Relaxed surfaces of Nb5Mo4 (I4/mmm)

Miller indices refer to the conventional cell with roughly a = 9.7 Å, c = 3.2 Å. A slab's termination, or an adsorbate's site, needn't be the most stable one. Unless it was free, the lattice is the bulk crystal's, which may come from another functional.

A (211) slab (32 Mo and 40 Nb atoms), relaxed in r2SCAN:
72
Lattice="8.386 0 0 1.8481 13.9723 0 0 0 25.1385" pbc="T T F"
Nb 6.548 13.081 7.614
Mo 3.693 13.117 7.687
Mo 9.386 13.113 7.673
Nb 2.84 1.481 8.305
Nb 8.314 1.493 8.323
Mo 5.587 1.516 8.394
Nb 3.732 8.415 8.381
Nb 9.142 8.418 8.42
Mo 6.479 8.561 8.449
Nb 0.826 4.046 9.123
Nb 3.745 4.044 9.066
Nb 1.83 11.014 9.095
Nb 4.716 11.049 9.083
Mo 7.463 10.968 9.143
Mo 6.445 3.892 9.173
Nb 7.403 6.45 9.932
Mo 1.821 6.471 9.954
Mo 4.583 6.483 9.963
Mo 2.858 13.5 10.024
Mo 5.614 13.489 10.034
Nb 8.441 13.483 10.053
Nb 2.749 8.951 10.824
Nb 5.61 8.952 10.809
Mo 8.379 9 10.821
Nb 1.844 1.994 10.878
Nb 4.694 1.968 10.874
Mo 7.473 2.034 10.863
Nb 5.591 4.513 11.643
Nb 2.73 4.534 11.667
Mo 8.358 4.459 11.676
Nb 3.681 11.531 11.743
Nb 6.553 11.523 11.713
Mo 9.318 11.451 11.729
Mo 3.707 6.977 12.511
Mo 6.469 6.969 12.534
Nb 9.268 6.973 12.524
Nb 0.042 0.013 12.615
Mo 2.841 0.017 12.605
Mo 5.603 0.009 12.627
Nb 4.605 9.435 13.426
Nb 7.477 9.427 13.396
Mo 1.84 9.507 13.41
Mo 0.952 2.527 13.463
Nb 3.719 2.473 13.496
Nb 6.58 2.452 13.472
Mo 1.837 4.952 14.276
Nb 4.616 5.018 14.264
Nb 7.466 4.992 14.261
Mo 2.779 11.959 14.317
Nb 5.548 12.006 14.329
Nb 8.409 12.008 14.314
Nb 2.717 7.476 15.085
Mo 5.544 7.469 15.105
Mo 8.3 7.458 15.115
Nb 1.907 0.536 15.207
Mo 4.727 0.503 15.176
Mo 7.489 0.515 15.185
Nb 8.484 2.941 16.016
Mo 2.865 3.094 15.966
Nb 9.328 9.945 16.044
Mo 3.696 9.99 15.996
Nb 5.565 2.942 16.072
Nb 6.442 9.909 16.055
Mo 3.723 5.471 16.745
Mo 4.679 12.398 16.69
Nb 2.016 12.541 16.718
Nb 0.996 5.493 16.815
Nb 6.47 5.505 16.834
Nb 7.426 12.543 16.758
Mo 1.772 7.845 17.466
Mo 7.465 7.842 17.451
Nb 4.61 7.877 17.525

A (310) slab (16 Mo and 20 Nb atoms), relaxed in r2SCAN:
36
Lattice="3.2144 0 0 1.6072 15.3422 0 0 0 26.0522" pbc="T T F"
Mo 1.607 4.089 7.61
Nb 3.214 9.324 7.6
Mo 1.607 14.277 7.633
Nb 3.214 2.208 8.245
Nb 3.214 12.352 8.373
Nb 1.607 7.16 8.483
Mo 3.214 5.11 9.437
Mo 1.607 10.206 9.433
Nb 3.214 15.307 9.389
Mo 3.214 8.194 10.449
Nb 1.607 3.148 10.481
Mo 1.607 13.309 10.506
Nb 3.214 11.296 11.432
Nb 3.214 1.015 11.546
Nb 1.607 6.141 11.507
Mo 3.214 4.08 12.546
Nb 1.607 9.159 12.478
Mo 3.214 14.32 12.484
Mo 1.607 2.057 13.506
Mo 3.214 7.159 13.568
Nb 1.607 12.32 13.575
Nb 1.607 5.122 14.506
Nb 1.607 15.338 14.545
Nb 3.214 10.183 14.62
Mo 1.607 8.17 15.546
Nb 3.214 2.989 15.571
Mo 3.214 13.285 15.603
Mo 1.607 1.027 16.616
Mo 1.607 11.273 16.619
Nb 3.214 6.172 16.663
Nb 1.607 14.319 17.569
Nb 3.214 9.127 17.68
Nb 1.607 3.929 17.807
Mo 3.214 2.048 18.442
Mo 1.607 7.202 18.419
Nb 3.214 12.155 18.452

A (211) slab (16 Mo and 20 Nb atoms), relaxed in r2SCAN with the first 12 atoms held:
36
Lattice="7.047 0 0 -1.0996 8.3136 0 0 0 24.2812" pbc="T T F"
Nb 4.498 4.407 10.83
Mo 4.064 7.132 10.843
Nb 4.864 1.562 10.881
Nb 2.183 2.139 11.725
Nb 1.816 4.985 11.674
Mo 1.517 7.728 11.713
Nb 0 0 12.569
Mo -0.367 2.791 12.556
Mo 6.314 5.523 12.583
Mo 4.431 0.586 13.426
Nb 3.765 6.175 13.413
Nb 4.131 3.329 13.464
Nb 0.321 4.773 7.602
Mo 0.656 1.942 7.664
Mo -0.088 7.577 7.651
Nb 5.255 2.598 8.244
Mo 4.825 5.335 8.343
Nb 4.511 8.024 8.269
Nb 2.951 0.357 9.105
Nb 2.571 3.213 9.069
Mo 2.281 5.952 9.128
Mo 0.359 1.049 9.997
Mo 0.005 3.781 10.004
Nb -0.365 6.578 10.015
Mo 1.882 1.163 14.279
Nb 1.467 3.908 14.269
Nb 1.105 6.734 14.265
Mo 5.943 4.604 15.147
Mo 5.572 7.315 15.146
Nb 6.282 1.773 15.171
Mo 3.638 2.401 15.942
Nb 3.43 5.103 16.037
Nb 3.015 7.979 16.003
Mo 1.218 2.957 16.633
Nb 1.448 0.276 16.675
Nb 0.795 5.678 16.712

A (101) slab (16 Mo and 20 Nb atoms), relaxed in r2SCAN:
36
Lattice="7.047 0 0 0.3665 7.0374 0 0 0 25.9576" pbc="T T F"
Mo 2.614 0.116 7.613
Mo 0.252 2.604 7.613
Nb 5.352 5.08 7.563
Nb 4.938 2.353 8.341
Nb 2.607 4.809 8.341
Nb 0.042 0.04 8.366
Nb 2.184 2.073 9.361
Mo 7.051 4.449 9.407
Mo 4.81 6.81 9.407
Nb 4.504 4.276 10.424
Mo 6.677 1.912 10.46
Mo 2.256 6.568 10.46
Nb 4.128 1.619 11.448
Nb 1.831 4.038 11.448
Nb 6.696 6.356 11.464
Nb 1.461 1.386 12.456
Mo 6.321 3.745 12.46
Mo 4.069 6.118 12.46
Mo 5.94 1.205 13.498
Nb 3.754 3.563 13.501
Mo 1.512 5.869 13.498
Nb 3.383 0.911 14.51
Nb 1.086 3.331 14.51
Nb 5.932 5.631 14.493
Nb 0.71 0.674 15.534
Mo 5.584 3.038 15.498
Mo 3.324 5.419 15.498
Mo 5.21 0.501 16.551
Nb 3.03 2.876 16.597
Mo 0.771 5.177 16.551
Nb 2.607 0.14 17.617
Nb 0.276 2.596 17.617
Nb 5.172 4.91 17.591
Mo 4.962 2.346 18.345
Mo 2.601 4.833 18.345
Nb 7.276 6.907 18.395

A (510) slab (48 Mo and 60 Nb atoms), relaxed in r2SCAN:
108
Lattice="3.2144 0 0 0 49.4773 0 0 0 26.1978" pbc="T T F"
Mo 0 16.541 7.585
Mo 1.607 41.339 7.596
Nb 0 49.297 7.627
Nb 1.607 27.617 8.108
Nb 0 2.883 8.226
Mo 1.607 11.415 8.235
Nb 0 19.622 8.188
Mo 0 36.22 8.167
Nb 1.607 44.5 8.248
Nb 1.607 14.748 8.436
Nb 0 39.542 8.425
Nb 1.607 31.165 8.735
Mo 1.607 47.603 8.773
Nb 0 6.427 8.867
Mo 0 22.742 8.862
Nb 1.607 34.383 9.1
Nb 0 9.591 9.227
Mo 1.607 17.775 9.297
Mo 0 26.053 9.272
Mo 0 42.56 9.315
Mo 1.607 1.197 9.44
Nb 0 12.657 9.841
Nb 1.607 37.433 9.816
Mo 1.607 20.937 9.922
Nb 0 29.136 9.895
Mo 0 45.715 9.944
Nb 1.607 4.393 10.018
Nb 1.607 24.099 10.414
Mo 0 32.353 10.388
Mo 1.607 7.588 10.549
Nb 0 15.958 10.557
Nb 1.607 40.723 10.557
Nb 0 48.858 10.677
Mo 0 35.574 11.119
Mo 1.607 10.793 11.206
Nb 0 19.041 11.231
Mo 1.607 27.274 11.151
Mo 0 2.522 11.288
Nb 1.607 43.79 11.254
Mo 1.607 30.465 11.718
Mo 0 5.707 11.848
Nb 0 22.118 11.822
Nb 0 38.71 11.844
Nb 1.607 13.949 11.868
Nb 1.607 46.868 11.922
Nb 1.607 33.665 12.242
Nb 0 8.893 12.391
Nb 0 25.415 12.443
Mo 1.607 17.111 12.52
Mo 0 41.855 12.528
Nb 1.607 0.668 12.648
Mo 0 12.058 13.022
Nb 0 28.547 13.036
Mo 1.607 36.79 12.998
Nb 1.607 3.804 13.162
Mo 1.607 20.292 13.176
Mo 0 45.037 13.199
Nb 0 31.683 13.55
Mo 0 15.239 13.678
Mo 1.607 39.973 13.67
Nb 1.607 6.936 13.755
Nb 1.607 23.458 13.807
Nb 0 48.163 13.956
Nb 0 18.401 14.33
Nb 0 34.96 14.276
Nb 1.607 10.233 14.376
Mo 1.607 26.644 14.35
Nb 1.607 43.118 14.354
Mo 0 1.885 14.479
Mo 1.607 29.828 14.91
Nb 0 38.037 14.944
Mo 0 5.076 15.047
Nb 1.607 13.309 14.967
Mo 0 21.558 14.991
Mo 1.607 46.254 15.078
Nb 1.607 32.97 15.52
Nb 1.607 16.393 15.641
Mo 0 24.763 15.648
Nb 0 41.105 15.641
Mo 1.607 -0.003 15.81
Nb 0 8.251 15.784
Nb 0 27.958 16.18
Nb 1.607 3.215 16.303
Mo 0 11.413 16.276
Mo 1.607 36.112 16.254
Nb 1.607 19.694 16.357
Nb 0 44.394 16.382
Mo 0 31.153 16.758
Mo 1.607 6.297 16.926
Mo 0 14.576 16.901
Mo 1.607 39.268 16.883
Nb 1.607 22.76 16.971
Nb 0 47.444 17.098
Mo 1.607 9.608 17.336
Nb 1.607 25.923 17.33
Mo 0 34.225 17.425
Nb 0 1.186 17.463
Nb 0 17.602 17.762
Nb 1.607 42.286 17.772
Nb 1.607 12.728 18.01
Mo 0 20.936 17.963
Nb 1.607 29.468 17.972
Nb 0 37.328 17.95
Mo 1.607 45.608 18.031
Nb 0 4.733 18.09
Mo 1.607 15.809 18.612
Nb 1.607 32.531 18.571
Mo 0 40.489 18.602

A (100) slab (12 Mo and 15 Nb atoms), relaxed in r2SCAN with the first 9 atoms held:
27
Lattice="3.2144 0 0 0 9.7033 0 0 0 27.701" pbc="T T F"
Mo 1.607 1.634 12.242
Mo 1.607 8.069 12.242
Nb 1.607 4.852 12.289
Nb 0 0 13.778
Mo 0 3.218 13.825
Mo 0 6.486 13.825
Nb 1.607 1.681 15.459
Nb 1.607 4.852 15.459
Nb 1.607 8.022 15.459
Nb 0 0 7.362
Mo 0 2.902 7.557
Mo 0 6.801 7.557
Nb 1.607 4.852 8.806
Mo 1.607 1.591 8.983
Mo 1.607 8.112 8.983
Nb 0 0 10.61
Nb 0 3.191 10.593
Nb 0 6.512 10.593
Nb 0 0 17.135
Mo 0 3.234 17.115
Mo 0 6.469 17.115
Mo 1.607 1.599 18.672
Nb 1.607 4.852 18.708
Mo 1.607 8.104 18.672
Nb 0 2.918 20.198
Nb 0 6.785 20.198
Nb 0 0 20.355
